Relaxed surfaces of Hf4BN2 (Cmcm)

Miller indices refer to the conventional cell with roughly a = 3.3 Å, b = 10.6 Å, c = 11.1 Å. A slab's termination, or an adsorbate's site, needn't be the most stable one. Unless it was free, the lattice is the bulk crystal's, which may come from another functional.

A (130) slab with N added as an adsorbate (8 B, 32 Hf and 17 N atoms), relaxed in RPBE with the first 28 atoms held:
57
Lattice="7.2837 0 0 0 11.1269 0 0 0 23.8793" pbc="T T F"
B 1.898 8.345 6.359
Hf 4.285 8.345 6.366
N 4.902 6.279 6.816
Hf 7.141 6.902 6.752
Hf 7.141 9.788 6.752
N 4.902 10.411 6.816
N 0.541 0.708 7.18
N 0.541 4.855 7.18
Hf 2.701 5.63 7.185
Hf 2.701 11.06 7.185
Hf 5.637 1.23 7.554
B 3.626 2.782 7.644
Hf 5.637 4.333 7.554
Hf 1.161 2.782 7.76
Hf 2.072 8.345 8.72
B 6.941 8.345 8.736
Hf 4.909 6.886 9.119
Hf 4.909 9.805 9.119
N 2.704 6.27 9.268
N 2.704 10.42 9.268
Hf 0.515 0.006 9.504
Hf 0.515 5.558 9.504
N 5.606 0.713 9.68
N 5.606 4.851 9.68
Hf 3.413 1.308 9.898
Hf 3.413 4.256 9.898
B 1.363 2.782 10.171
Hf 6.26 2.782 10.256
Hf 7.132 8.345 11.111
B 4.751 8.349 11.217
Hf 2.674 9.812 11.445
Hf 2.713 6.87 11.471
N 0.525 6.286 11.695
N 0.493 10.418 11.696
Hf 5.6 0 11.862
Hf 5.613 5.579 11.864
N 3.392 0.689 12.131
N 3.423 4.852 12.127
Hf 1.17 1.321 12.272
Hf 1.213 4.244 12.257
B 6.41 2.711 12.655
Hf 4.019 2.774 12.698
Hf 4.946 8.331 13.611
B 2.471 8.418 13.704
Hf 0.528 6.846 13.813
Hf 0.433 9.902 13.825
Hf 3.361 0.016 14.191
Hf 3.449 5.42 14.243
N 5.613 6.286 14.167
N 5.548 10.419 14.152
N 1.164 0.678 14.575
Hf 6.42 4.308 14.581
N 1.28 4.878 14.567
Hf 6.186 1.368 14.665
N 3.945 1.861 15.019
Hf 1.894 2.733 15.014
B 4.318 3.282 15.142

A (130) slab with N added as an adsorbate (8 B, 32 Hf and 17 N atoms), relaxed in RPBE with the first 28 atoms held:
57
Lattice="7.2837 0 0 0 11.1269 0 0 0 23.8793" pbc="T T F"
B 1.898 8.345 6.359
Hf 4.285 8.345 6.366
N 4.902 6.279 6.816
Hf 7.141 6.902 6.752
Hf 7.141 9.788 6.752
N 4.902 10.411 6.816
N 0.541 0.708 7.18
N 0.541 4.855 7.18
Hf 2.701 5.63 7.185
Hf 2.701 11.06 7.185
Hf 5.637 1.23 7.554
B 3.626 2.782 7.644
Hf 5.637 4.333 7.554
Hf 1.161 2.782 7.76
Hf 2.072 8.345 8.72
B 6.941 8.345 8.736
Hf 4.909 6.886 9.119
Hf 4.909 9.805 9.119
N 2.704 6.27 9.268
N 2.704 10.42 9.268
Hf 0.515 0.006 9.504
Hf 0.515 5.558 9.504
N 5.606 0.713 9.68
N 5.606 4.851 9.68
Hf 3.413 1.308 9.898
Hf 3.413 4.256 9.898
B 1.363 2.782 10.171
Hf 6.26 2.782 10.256
Hf 7.121 8.345 11.118
B 4.731 8.345 11.2
Hf 2.687 6.869 11.471
Hf 2.687 9.822 11.471
N 0.492 6.274 11.704
N 0.492 10.416 11.704
Hf 5.581 5.568 11.878
Hf 5.581 11.123 11.878
N 3.394 0.711 12.122
N 3.394 4.852 12.122
Hf 1.184 1.329 12.269
Hf 1.184 4.234 12.269
Hf 4.052 2.782 12.647
B 6.446 2.782 12.652
Hf 4.915 8.345 13.609
B 2.444 8.345 13.719
Hf 0.461 6.808 13.81
Hf 0.461 9.882 13.81
Hf 3.406 0.101 14.196
Hf 3.406 5.463 14.196
N 5.544 6.294 14.187
N 5.544 10.396 14.187
N 1.228 0.686 14.492
N 1.228 4.877 14.492
Hf 6.277 1.328 14.721
Hf 6.277 4.235 14.721
B 4.105 2.782 14.929
Hf 1.713 2.782 15.14
N 7.112 2.782 15.94

A (130) slab (8 B, 32 Hf and 16 N atoms), relaxed in RPBE with the first 28 atoms held:
56
Lattice="7.2837 0 0 0 11.1269 0 0 0 23.8793" pbc="T T F"
B 1.898 8.345 6.359
Hf 4.285 8.345 6.366
N 4.902 6.279 6.816
Hf 7.141 6.902 6.752
Hf 7.141 9.788 6.752
N 4.902 10.411 6.816
N 0.541 0.708 7.18
N 0.541 4.855 7.18
Hf 2.701 5.63 7.185
Hf 2.701 11.06 7.185
Hf 5.637 1.23 7.554
B 3.626 2.782 7.644
Hf 5.637 4.333 7.554
Hf 1.161 2.782 7.76
Hf 2.072 8.345 8.72
B 6.941 8.345 8.736
Hf 4.909 6.886 9.119
Hf 4.909 9.805 9.119
N 2.704 6.27 9.268
N 2.704 10.42 9.268
Hf 0.515 0.006 9.504
Hf 0.515 5.558 9.504
N 5.606 0.713 9.68
N 5.606 4.851 9.68
Hf 3.413 1.308 9.898
Hf 3.413 4.256 9.898
B 1.363 2.782 10.171
Hf 6.26 2.782 10.256
Hf 7.124 8.348 11.123
B 4.736 8.345 11.208
Hf 2.704 6.872 11.486
Hf 2.673 9.82 11.473
N 0.512 6.286 11.704
N 0.48 10.423 11.691
Hf 5.598 5.572 11.875
Hf 5.577 11.124 11.875
N 3.385 0.699 12.114
N 3.413 4.853 12.115
Hf 1.186 1.325 12.267
Hf 1.206 4.245 12.254
B 6.444 2.772 12.644
Hf 4.03 2.771 12.668
Hf 4.945 8.336 13.616
B 2.484 8.485 13.746
Hf 0.505 6.82 13.825
Hf 0.43 9.918 13.82
Hf 3.44 5.424 14.222
N 5.593 6.278 14.188
N 5.533 10.427 14.204
Hf 3.364 11.094 14.176
N 1.176 0.722 14.563
Hf 6.21 1.357 14.642
Hf 6.296 4.245 14.606
N 1.229 4.858 14.562
Hf 1.822 2.785 15.013
B 4.197 3.021 15.02

A (130) slab with S added as an adsorbate (8 B, 32 Hf, 16 N and 1 S atoms), relaxed in RPBE with the first 28 atoms held:
57
Lattice="7.2837 0 0 0 11.1269 0 0 0 23.8793" pbc="T T F"
B 1.898 8.345 6.359
Hf 4.285 8.345 6.366
N 4.902 6.279 6.816
Hf 7.141 6.902 6.752
Hf 7.141 9.788 6.752
N 4.902 10.411 6.816
N 0.541 0.708 7.18
N 0.541 4.855 7.18
Hf 2.701 5.63 7.185
Hf 2.701 11.06 7.185
Hf 5.637 1.23 7.554
B 3.626 2.782 7.644
Hf 5.637 4.333 7.554
Hf 1.161 2.782 7.76
Hf 2.072 8.345 8.72
B 6.941 8.345 8.736
Hf 4.909 6.886 9.119
Hf 4.909 9.805 9.119
N 2.704 6.27 9.268
N 2.704 10.42 9.268
Hf 0.515 0.006 9.504
Hf 0.515 5.558 9.504
N 5.606 0.713 9.68
N 5.606 4.851 9.68
Hf 3.413 1.308 9.898
Hf 3.413 4.256 9.898
B 1.363 2.782 10.171
Hf 6.26 2.782 10.256
Hf 7.119 8.345 11.121
B 4.734 8.345 11.205
Hf 2.688 6.87 11.475
Hf 2.688 9.82 11.475
N 0.493 6.273 11.7
N 0.493 10.417 11.7
Hf 5.585 5.566 11.881
Hf 5.585 11.125 11.881
N 3.392 0.709 12.115
N 3.392 4.855 12.115
Hf 1.182 1.328 12.263
Hf 1.182 4.235 12.263
Hf 4.039 2.782 12.645
B 6.446 2.782 12.666
Hf 4.932 8.345 13.623
B 2.464 8.345 13.724
Hf 0.464 6.798 13.809
Hf 0.464 9.893 13.809
Hf 3.394 0.086 14.19
Hf 3.394 5.478 14.19
N 5.542 6.268 14.195
N 5.542 10.423 14.195
N 1.21 0.712 14.5
N 1.21 4.851 14.5
Hf 6.237 1.309 14.714
Hf 6.237 4.254 14.714
B 4.155 2.782 14.953
Hf 1.797 2.782 15.071
S 7.107 2.782 16.67
